Relaxed structures from a DFT study of gaseous AlMe2(nBu); name: butyldimethylaluminium

They can include metastable forms and fragments. An ion may have rearranged or come apart. Learned potentials proposed many of the starting structures.

The neutral form of AlMe2(nBu) (1 Al, 6 C and 15 H atoms, singlet), relaxed in ωB97X-D3(BJ):
22
pbc="F F F"
Al 0.821 -0.447 0.716
C 2.426 -1.281 -0.041
H 2.255 -2.331 -0.336
H 2.823 -0.742 -0.917
H 3.235 -1.299 0.713
C -0.311 -1.496 1.923
H 0.21 -1.675 2.882
H -0.544 -2.492 1.509
H -1.267 -1.001 2.165
C -1.015 -0.361 -1.45
C -1.267 1.146 -1.371
C -0.97 1.745 0.009
C 0.466 1.472 0.49
H -1.392 -0.794 -2.389
H 0.067 -0.607 -1.453
H -1.51 -0.901 -0.625
H -2.318 1.347 -1.638
H -0.652 1.655 -2.135
H -1.69 1.323 0.735
H -1.182 2.829 -0.028
H 0.627 1.985 1.456
H 1.188 1.926 -0.214

The cation of AlMe2(nBu) (1 Al, 6 C and 15 H atoms, charge +1, doublet), relaxed in ωB97X-D3(BJ):
22
pbc="F F F"
Al 0.65 -0.757 0.651
C 2.362 -1.313 -0.027
H 2.33 -2.388 -0.273
H 2.688 -0.767 -0.925
H 3.133 -1.178 0.751
C -0.622 -1.248 2.005
H -0.119 -1.272 2.987
H -0.999 -2.267 1.808
H -1.488 -0.575 2.084
C -0.961 -0.434 -1.417
C -1.122 1.087 -1.436
C -0.812 1.733 -0.08
C 0.568 1.488 0.43
H -1.313 -0.904 -2.346
H 0.114 -0.739 -1.404
H -1.535 -0.91 -0.602
H -2.156 1.336 -1.717
H -0.474 1.517 -2.216
H -1.563 1.458 0.678
H -0.892 2.84 -0.172
H 0.793 1.709 1.484
H 1.416 1.585 -0.264

The anion of AlMe2(nBu) (1 Al, 6 C and 15 H atoms, charge -1, doublet), relaxed in ωB97X-D3(BJ):
22
pbc="F F F"
Al -0.614 1.647 1.044
C 0.239 2.481 2.665
H 0.066 1.893 3.585
H -0.128 3.506 2.856
H 1.337 2.547 2.517
C -0.231 2.737 -0.607
H 0.861 2.737 -0.806
H -0.729 2.34 -1.511
H -0.545 3.791 -0.495
C -0.196 -3.019 -1.987
C 0.257 -2.343 -0.692
C -0.335 -0.942 -0.485
C 0.095 -0.228 0.797
H 0.245 -4.024 -2.11
H 0.092 -2.418 -2.867
H -1.294 -3.128 -2.012
H -0.015 -2.977 0.173
H 1.361 -2.271 -0.677
H -1.44 -1.022 -0.51
H -0.071 -0.319 -1.362
H -0.161 -0.852 1.676
H 1.204 -0.137 0.808
